Relaxed structures from a DFT study of these cases:
- an antiparallel bilayer of HfS2 in AbC AcB stacking; under a vertical pressure of 2 GPa, sites lettered from the bottom, anions in capitals
- an antiparallel bilayer of HfS2 midway between AbC AcB and AbC BaC stacking; under a vertical pressure of 2 GPa, sites lettered from the bottom, anions in capitals
- an antiparallel bilayer of HfS2 in AbC CbA stacking; under a vertical pressure of 2 GPa, sites lettered from the bottom, anions in capitals
- an antiparallel bilayer of HfS2 sliding from AbC AcB to AbC BaC stacking; under a vertical pressure of 2 GPa, sites lettered from the bottom, anions in capitals
- an antiparallel bilayer of HfS2 with its upper layer shifted 1/6 of the cell's long diagonal from AbC CbA stacking; under a vertical pressure of 2 GPa, sites lettered from the bottom, anions in capitals
- an antiparallel bilayer of HfS2 with its upper layer shifted 5/12 of the cell's long diagonal from AbC CbA stacking; under a vertical pressure of 2 GPa, sites lettered from the bottom, anions in capitals

They can include metastable forms, forms that only their symmetry keeps from distorting, and reference structures, such as a clean host or a free molecule. Many lattices were held, and may come from another functional.

A free-standing sheet (2 Hf and 4 S atoms), relaxed in r2SCAN+rVV10 under a vertical pressure of 2 GPa:
6
Lattice="3.1411 -1.8135 0 3.1411 1.8135 0 0 0 23" pbc="T T F"
S 0 0 6.99
Hf 2.094 0 8.417
S 4.188 0 9.845
S 4.188 0 13.155
Hf 2.094 0 14.583
S 0 0 16.01

A free-standing sheet (2 Hf and 4 S atoms), relaxed in r2SCAN+rVV10 with the layers' lateral shift held under a vertical pressure of 2 GPa:
6
Lattice="3.1411 -1.8135 0 3.1411 1.8135 0 0 0 23" pbc="T T F"
S 0.002 0 7.09
Hf 2.098 0 8.517
S 4.182 0 9.945
S 5.242 0 13.055
Hf 3.136 0 14.483
S 1.045 0 15.91

A free-standing sheet (2 Hf and 4 S atoms), relaxed in r2SCAN+rVV10 under a vertical pressure of 2 GPa:
6
Lattice="3.1411 -1.8135 0 3.1411 1.8135 0 0 0 23" pbc="T T F"
S 0 0 7.212
Hf 2.094 0 8.639
S 4.188 0 10.069
S 0 0 12.931
Hf 4.188 0 14.361
S 2.094 0 15.787

A free-standing sheet (2 Hf and 4 S atoms), relaxed in r2SCAN+rVV10 with the layers' lateral shift held under a vertical pressure of 2 GPa:
6
Lattice="3.1411 -1.8135 0 3.1411 1.8135 0 0 0 23" pbc="T T F"
S 6.281 0 7.192
Hf 2.094 0 8.619
S 4.19 0 10.048
S 0.521 0 12.952
Hf 4.714 0 14.381
S 2.618 0 15.808

A free-standing sheet (2 Hf and 4 S atoms), relaxed in r2SCAN+rVV10 with the layers' lateral shift held under a vertical pressure of 2 GPa:
6
Lattice="3.1411 -1.8135 0 3.1411 1.8135 0 0 0 23" pbc="T T F"
S 0 0 7.175
Hf 2.095 0 8.602
S 4.188 0 10.031
S 1.047 0 12.969
Hf 5.236 0 14.398
S 3.141 0 15.825

A free-standing sheet (1 Hf and 2 S atoms), relaxed in r2SCAN+rVV10:
3
Lattice="3.1411 -1.8135 0 3.1411 1.8135 0 0 0 23" pbc="T T F"
S 0 0 10.062
Hf 2.094 0 11.5
S 4.188 0 12.938

A free-standing sheet (1 Hf and 2 S atoms), relaxed in r2SCAN+rVV10:
3
Lattice="3.1191 -1.8135 0 3.1191 1.8135 0 0 0 17" pbc="T T F"
S 6.235 0 7.056
Hf 2.079 0 8.5
S 4.162 0 9.944

A free-standing sheet (2 Hf and 4 S atoms), relaxed in rev-vdW-DF2 under a vertical pressure of 2 GPa:
6
Lattice="3.1325 -1.8085 0 3.1325 1.8085 0 0 0 24" pbc="T T F"
S 0 0 7.495
Hf 2.088 0 8.938
S 4.177 0 10.381
S 4.177 0 13.619
Hf 2.088 0 15.062
S 0 0 16.505

A free-standing sheet (2 Hf and 4 S atoms), relaxed in rev-vdW-DF2 with the layers' lateral shift held under a vertical pressure of 2 GPa:
6
Lattice="3.1325 -1.8085 0 3.1325 1.8085 0 0 0 24" pbc="T T F"
S 0.001 0 7.59
Hf 2.093 0 9.033
S 4.17 0 10.477
S 5.228 0 13.523
Hf 3.126 0 14.967
S 1.043 0 16.41

A free-standing sheet (2 Hf and 4 S atoms), relaxed in rev-vdW-DF2 under a vertical pressure of 2 GPa:
6
Lattice="3.1325 -1.8085 0 3.1325 1.8085 0 0 0 24" pbc="T T F"
S 0 0 7.711
Hf 2.088 0 9.153
S 4.177 0 10.6
S 0 0 13.4
Hf 4.177 0 14.847
S 2.088 0 16.289

A free-standing sheet (2 Hf and 4 S atoms), relaxed in rev-vdW-DF2 with the layers' lateral shift held under a vertical pressure of 2 GPa:
6
Lattice="3.1325 -1.8085 0 3.1325 1.8085 0 0 0 24" pbc="T T F"
S 6.264 0 7.69
Hf 2.088 0 9.133
S 4.178 0 10.579
S 0.519 0 13.421
Hf 4.702 0 14.867
S 2.61 0 16.31

A free-standing sheet (2 Hf and 4 S atoms), relaxed in rev-vdW-DF2 with the layers' lateral shift held under a vertical pressure of 2 GPa:
6
Lattice="3.1325 -1.8085 0 3.1325 1.8085 0 0 0 24" pbc="T T F"
S 6.264 0 7.674
Hf 2.09 0 9.117
S 4.176 0 10.563
S 1.043 0 13.437
Hf 5.223 0 14.883
S 3.132 0 16.326

A free-standing sheet (1 Hf and 2 S atoms), relaxed in rev-vdW-DF2:
3
Lattice="3.1325 -1.8085 0 3.1325 1.8085 0 0 0 24" pbc="T T F"
S 0 0 10.546
Hf 2.088 0 12
S 4.177 0 13.454

A free-standing sheet (1 Hf and 2 S atoms), relaxed in rev-vdW-DF2:
3
Lattice="3.1106 -1.8085 0 3.1106 1.8085 0 0 0 17" pbc="T T F"
S 6.218 0 7.04
Hf 2.074 0 8.5
S 4.151 0 9.96

A free-standing sheet (2 Hf and 4 S atoms), relaxed in optB86b-vdW under a vertical pressure of 2 GPa:
6
Lattice="3.1285 -1.8062 0 3.1285 1.8062 0 0 0 24" pbc="T T F"
S 0 0 7.49
Hf 2.086 0 8.935
S 4.171 0 10.38
S 4.171 0 13.62
Hf 2.086 0 15.065
S 0 0 16.51

A free-standing sheet (2 Hf and 4 S atoms), relaxed in optB86b-vdW with the layers' lateral shift held under a vertical pressure of 2 GPa:
6
Lattice="3.1285 -1.8062 0 3.1285 1.8062 0 0 0 24" pbc="T T F"
S 0.002 0 7.584
Hf 2.09 0 9.029
S 4.165 0 10.476
S 5.221 0 13.524
Hf 3.122 0 14.971
S 1.042 0 16.415

A free-standing sheet (2 Hf and 4 S atoms), relaxed in optB86b-vdW under a vertical pressure of 2 GPa:
6
Lattice="3.1285 -1.8062 0 3.1285 1.8062 0 0 0 24" pbc="T T F"
S 0 0 7.705
Hf 2.086 0 9.149
S 4.171 0 10.598
S 0 0 13.403
Hf 4.171 0 14.851
S 2.086 0 16.295

A free-standing sheet (2 Hf and 4 S atoms), relaxed in optB86b-vdW with the layers' lateral shift held under a vertical pressure of 2 GPa:
6
Lattice="3.1285 -1.8062 0 3.1285 1.8062 0 0 0 24" pbc="T T F"
S 6.256 0 7.684
Hf 2.086 0 9.129
S 4.173 0 10.577
S 0.518 0 13.423
Hf 4.696 0 14.871
S 2.607 0 16.316

A free-standing sheet (2 Hf and 4 S atoms), relaxed in optB86b-vdW with the layers' lateral shift held under a vertical pressure of 2 GPa:
6
Lattice="3.1285 -1.8062 0 3.1285 1.8062 0 0 0 24" pbc="T T F"
S 6.256 0 7.668
Hf 2.087 0 9.113
S 4.17 0 10.561
S 1.042 0 13.439
Hf 5.216 0 14.887
S 3.128 0 16.332

A free-standing sheet (1 Hf and 2 S atoms), relaxed in optB86b-vdW:
3
Lattice="3.1285 -1.8062 0 3.1285 1.8062 0 0 0 24" pbc="T T F"
S 0 0 10.544
Hf 2.086 0 12
S 4.171 0 13.456

A free-standing sheet (1 Hf and 2 S atoms), relaxed in optB86b-vdW:
3
Lattice="3.1066 -1.8062 0 3.1066 1.8062 0 0 0 17" pbc="T T F"
S 6.21 0 7.038
Hf 2.071 0 8.5
S 4.145 0 9.962

A free-standing sheet (2 Hf and 4 S atoms), relaxed in LDA under a vertical pressure of 2 GPa:
6
Lattice="3.0868 -1.7822 0 3.0868 1.7822 0 0 0 23" pbc="T T F"
S 0 0 7.07
Hf 2.058 0 8.503
S 4.116 0 9.937
S 4.116 0 13.063
Hf 2.058 0 14.497
S 0 0 15.93

A free-standing sheet (2 Hf and 4 S atoms), relaxed in LDA with the layers' lateral shift held under a vertical pressure of 2 GPa:
6
Lattice="3.0868 -1.7822 0 3.0868 1.7822 0 0 0 23" pbc="T T F"
S 0 0 7.163
Hf 2.062 0 8.595
S 4.111 0 10.031
S 5.15 0 12.969
Hf 3.081 0 14.405
S 1.029 0 15.837

A free-standing sheet (2 Hf and 4 S atoms), relaxed in LDA under a vertical pressure of 2 GPa:
6
Lattice="3.0868 -1.7822 0 3.0868 1.7822 0 0 0 23" pbc="T T F"
S 0 0 7.282
Hf 2.058 0 8.714
S 4.116 0 10.153
S 0 0 12.848
Hf 4.116 0 14.287
S 2.058 0 15.717

A free-standing sheet (2 Hf and 4 S atoms), relaxed in LDA with the layers' lateral shift held under a vertical pressure of 2 GPa:
6
Lattice="3.0868 -1.7822 0 3.0868 1.7822 0 0 0 23" pbc="T T F"
S 6.172 0 7.263
Hf 2.059 0 8.695
S 4.116 0 10.134
S 0.511 0 12.867
Hf 4.634 0 14.305
S 2.572 0 15.737

A free-standing sheet (2 Hf and 4 S atoms), relaxed in LDA with the layers' lateral shift held under a vertical pressure of 2 GPa:
6
Lattice="3.0868 -1.7822 0 3.0868 1.7822 0 0 0 23" pbc="T T F"
S 6.172 0 7.247
Hf 2.061 0 8.678
S 4.114 0 10.116
S 1.027 0 12.884
Hf 5.148 0 14.322
S 3.085 0 15.753

A free-standing sheet (1 Hf and 2 S atoms), relaxed in LDA:
3
Lattice="3.0868 -1.7822 0 3.0868 1.7822 0 0 0 23" pbc="T T F"
S 0 0 10.057
Hf 2.058 0 11.5
S 4.116 0 12.943

A free-standing sheet (1 Hf and 2 S atoms), relaxed in LDA:
3
Lattice="3.0652 -1.7822 0 3.0652 1.7822 0 0 0 17" pbc="T T F"
S 6.127 0 7.051
Hf 2.043 0 8.5
S 4.09 0 9.949

A free-standing sheet (2 Hf and 4 S atoms), relaxed in r2SCAN+rVV10 with the layers' lateral shift held under a vertical pressure of 2 GPa:
6
Lattice="3.1411 -1.8135 0 3.1411 1.8135 0 0 0 23" pbc="T T F"
S 3.141 1.811 7.138
Hf 2.095 -0.003 8.565
S 4.188 0.005 9.993
S 1.046 0.448 13.007
Hf 5.236 0.456 14.435
S 3.141 0.456 15.862
